Relaxed surfaces of GeHf2Te2 (R-3m)

Miller indices refer to the conventional cell with roughly a = 3.9 Å, c = 29.9 Å. A slab's termination, or an adsorbate's site, needn't be the most stable one. Unless it was free, the lattice is the bulk crystal's, which may come from another functional.

A (0001) slab (2 Ge, 4 Hf and 4 Te atoms), relaxed in r2SCAN+D4:
10
Lattice="3.8842 0 0 -1.9421 3.3638 0 0 0 31.5993" pbc="T T F"
Te 0 0 7.499
Hf 1.942 1.121 9.29
Ge 0 2.243 10.835
Hf 0 0 12.373
Te 1.942 1.121 14.165
Te 0 2.243 17.434
Hf 0 0 19.226
Ge 1.942 1.121 20.765
Hf 0 2.243 22.309
Te 0 0 24.101
